Relaxed structures from a DFT study of these cases:
- solid C8H18Cl4Si2 (SMILES CC(C)(C)[Si](Cl)(Cl)[Si](Cl)(Cl)C(C)(C)C); molecular crystal, 1 formula unit per primitive cell
- gaseous C8H18Cl4Si2 (SMILES CC(C)(C)[Si](Cl)(Cl)[Si](Cl)(Cl)C(C)(C)C); 1 formula unit per primitive cell

They can include metastable forms, forms that only their symmetry keeps from distorting, and reference structures, such as a clean host or a free molecule. Many lattices were held, and may come from another functional.

The crystal (C8H18Cl4Si2), relaxed in rev-vdW-DF2 with the lattice free:
{"group": "P-1", "cell": {"a": 6.616, "b": 7.428, "c": 8.734, "alpha": 94.83, "beta": 108.06, "gamma": 111.93}, "sites": [["C", "2i", 0.2022, 0.0697, 0.7364], ["C", "2i", 0.3605, 0.8224, 0.1598], ["C", "2i", 0.4347, 0.2452, 0.5713], ["C", "2i", 0.4379, 0.2299, 0.7463], ["Cl", "2i", 0.2013, 0.5407, 0.7302], ["Cl", "2i", 0.215, 0.2975, 0.1443], ["H", "2i", 0.0534, 0.1033, 0.6713], ["H", "2i", 0.1735, 0.925, 0.6674], ["H", "2i", 0.1885, 0.7102, 0.1497], ["H", "2i", 0.1993, 0.0518, 0.8597], ["H", "2i", 0.2974, 0.289, 0.5015], ["H", "2i", 0.3539, 0.8369, 0.0339], ["H", "2i", 0.3864, 0.9671, 0.2269], ["H", "2i", 0.3953, 0.648, 0.4271], ["H", "2i", 0.3972, 0.0975, 0.5021], ["Si", "2i", 0.4824, 0.4794, 0.8597]]}

A free molecule (8 C, 4 Cl, 18 H and 2 Si atoms), relaxed in rev-vdW-DF2:
32
pbc="F F F"
H 2.559 -3.215 0.284
H 3.681 -1.826 0.286
H 3.612 -2.915 -1.122
H 1.641 -2.955 -2.651
H 0.26 -1.854 -2.428
H 0.507 -3.214 -1.302
H 3.251 0.183 -1.296
H 1.871 0.141 -2.425
H 3.238 -0.977 -2.647
H -2.559 3.215 -0.284
H -3.681 1.826 -0.286
H -3.612 2.915 1.122
H -1.641 2.955 2.651
H -0.26 1.854 2.428
H -0.507 3.214 1.302
H -3.251 -0.183 1.296
H -1.871 -0.141 2.425
H -3.238 0.977 2.647
Cl 2.146 0.42 1.533
Cl 0.038 -2.189 1.528
Cl -2.146 -0.42 -1.533
Cl -0.038 2.189 -1.528
C 3.003 -2.425 -0.341
C 1.022 -2.441 -1.894
C 2.605 -0.482 -1.891
C -3.003 2.425 0.341
C -1.022 2.441 1.894
C -2.605 0.482 1.891
C 1.93 -1.557 -1.021
C -1.93 1.557 1.021
Si 0.885 -0.716 0.328
Si -0.885 0.716 -0.328

A free molecule (8 C, 4 Cl, 18 H and 2 Si atoms), relaxed in rev-vdW-DF2:
32
pbc="F F F"
H -3.622 1.178 -1.871
H -2.863 -0.069 -0.853
H -2.383 0.102 -2.562
H -3.001 2.999 -0.222
H -1.318 3.197 0.327
H -2.266 1.777 0.842
H -1.056 2.175 -3.336
H -0.665 3.467 -2.168
H -2.357 3.181 -2.651
H 1.713 -1.549 3.439
H 0.671 -2.881 2.868
H 2.442 -3.024 2.755
H 3.012 -0.096 1.729
H 3.763 -1.604 1.148
H 2.956 -0.514 -0.005
H 1.481 -2.461 -0.825
H 2.339 -3.527 0.313
H 0.561 -3.437 0.351
Cl 1.525 2.24 -0.622
Cl 0.572 -0.342 -2.518
Cl -1.64 -1.613 1.222
Cl 0.148 0.822 2.652
C -2.672 0.657 -1.657
C -2.065 2.457 0
C -1.397 2.685 -2.421
C 1.596 -2.32 2.663
C 2.9 -0.928 1.015
C 1.477 -2.845 0.206
C -1.611 1.699 -1.261
C 1.6 -1.719 1.248
Si 0.03 0.819 -0.878
Si 0.13 -0.528 1.072
